Relaxed crystal structures

CsYW2O8 (C2/c), relaxed in r2SCAN:
{"group": "C2/c", "cell": {"a": 10.765, "b": 10.586, "c": 7.594, "beta": 130.31}, "sites": [["Cs", "4e", 0, 0.1961, 0.25], ["Y", "4e", 0, 0.7732, 0.25], ["W", "8f", 0.1929, 0.4969, 0.726], ["O", "8f", 0.0216, 0.3927, 0.967], ["O", "8f", 0.1348, 0.081, 0.7034], ["O", "8f", 0.1851, 0.4335, 0.4324], ["O", "8f", 0.2231, 0.1559, 0.1297]]}
